Relaxed structures: Pm-3m HfRu(110) on P-43m Cu3VS4(110)

3 cells of HfRu(110) on 1 of Cu3VS4(110), with [1-11] along [001]; the film is strained by −4.2% and −4.2% in the plane and +3.5% along its normal. The learned potential PET-MAD placed the film on the substrate, for up to three pairs of terminations. DFT then relaxed up to 6 Å on each side of the interface, with the rest of the substrate held and the rest of the film rigid, and the same atoms of each slab alone.

The interface (18 Cu, 18 Hf, 18 Ru, 24 S and 6 V atoms), relaxed in r2SCAN+rVV10:
84
Lattice="5.3421 0 0 0 7.5549 0 0 0 50.4" pbc="T T F"
S 3.956 0.12 7.396
Cu 2.902 1.986 7.758
Cu 0 0.023 9.207
S 1.426 5.793 9.168
V 2.669 7.538 9.202
S 1.362 1.861 9.29
S 3.94 7.523 11.007
Cu 2.695 1.869 11.134
Cu 2.628 5.657 11.096
S 3.943 3.78 11.212
S 1.397 1.975 13.011
Cu 0 3.777 13.011
V 2.671 3.777 13.011
S 1.397 5.58 13.011
S 3.945 3.777 14.813
Cu 2.671 1.889 14.899
Cu 2.671 5.666 14.899
S 3.945 0 14.986
Cu 0 0 16.788
V 2.671 0 16.788
S 1.397 1.802 16.788
S 1.397 5.753 16.788
S 3.945 0 18.59
Cu 2.671 1.889 18.677
Cu 2.671 5.666 18.677
S 3.945 3.777 18.763
S 1.397 1.975 20.565
Cu 0 3.777 20.565
V 2.671 3.777 20.565
S 1.397 5.58 20.565
S 3.945 3.777 22.367
S 3.945 0 22.541
Cu 2.671 1.889 22.454
Cu 2.671 5.666 22.454
S 1.393 5.716 24.31
Cu 0.004 7.544 24.334
V 2.657 7.532 24.337
S 1.411 1.809 24.387
Cu 2.822 1.9 26.126
S 3.927 7.514 26.114
Cu 2.615 5.585 26.21
S 3.53 3.693 27.146
S 0.782 5.657 27.679
Cu 5.068 3.923 28.833
V 2.498 4.882 28.843
S 1.219 2.055 29.096
Cu 1.152 7.364 29.053
S 3.451 6.916 29.179
Hf 3.135 1.267 30.893
Hf 4.958 6.185 31.031
Hf 1.302 3.689 31.128
Ru 0.378 1.164 31.279
Ru 3.956 3.72 31.286
Ru 2.236 6.196 31.256
Hf 1.377 7.519 33.446
Ru 2.237 2.466 33.518
Hf 4.896 2.461 33.485
Ru 0.483 4.993 33.522
Hf 3.152 4.992 33.483
Ru 4.035 7.505 33.487
Hf 3.142 1.211 35.835
Hf 1.366 3.732 35.841
Hf 4.931 6.257 35.83
Ru 0.474 1.213 35.858
Ru 4.038 3.732 35.865
Ru 2.258 6.252 35.86
Ru 2.256 2.475 38.195
Hf 4.927 2.475 38.195
Ru 0.476 4.993 38.195
Hf 3.147 4.993 38.195
Hf 1.366 7.511 38.195
Ru 4.037 7.511 38.195
Ru 0.477 1.218 40.538
Ru 4.038 3.737 40.538
Ru 2.257 6.255 40.538
Hf 3.149 1.216 40.594
Hf 1.368 3.735 40.594
Hf 4.929 6.253 40.594
Ru 2.259 2.477 42.73
Ru 0.478 4.995 42.73
Ru 4.039 7.514 42.73
Hf 4.93 2.473 43.012
Hf 3.149 4.992 43.012
Hf 1.368 7.51 43.012

The strained slab of Pm-3m HfRu(110) alone (18 Hf and 18 Ru atoms), relaxed in r2SCAN+rVV10:
36
Lattice="5.3421 0 0 0 7.5549 0 0 0 25.6" pbc="T T F"
Hf 3.139 1.194 6.842
Hf 1.358 3.712 6.842
Hf 4.92 6.23 6.842
Ru 0.468 1.193 7.096
Ru 4.029 3.712 7.096
Ru 2.248 6.23 7.096
Ru 2.248 2.453 9.305
Hf 4.919 2.453 9.252
Ru 0.468 4.971 9.305
Hf 3.139 4.971 9.252
Hf 1.358 7.489 9.252
Ru 4.029 7.489 9.305
Ru 0.467 1.194 11.649
Hf 3.138 1.194 11.623
Hf 1.357 3.712 11.623
Ru 4.028 3.712 11.649
Ru 2.247 6.231 11.649
Hf 4.918 6.231 11.623
Ru 2.247 2.454 13.978
Hf 4.918 2.454 13.978
Ru 0.466 4.972 13.978
Hf 3.137 4.972 13.978
Hf 1.356 7.49 13.978
Ru 4.027 7.49 13.978
Ru 0.467 1.198 16.32
Ru 4.028 3.716 16.32
Ru 2.248 6.234 16.32
Hf 3.139 1.195 16.377
Hf 1.358 3.714 16.377
Hf 4.92 6.232 16.377
Ru 2.249 2.456 18.512
Ru 0.468 4.974 18.512
Ru 4.029 7.493 18.512
Hf 4.92 2.452 18.795
Hf 3.139 4.971 18.795
Hf 1.359 7.489 18.795
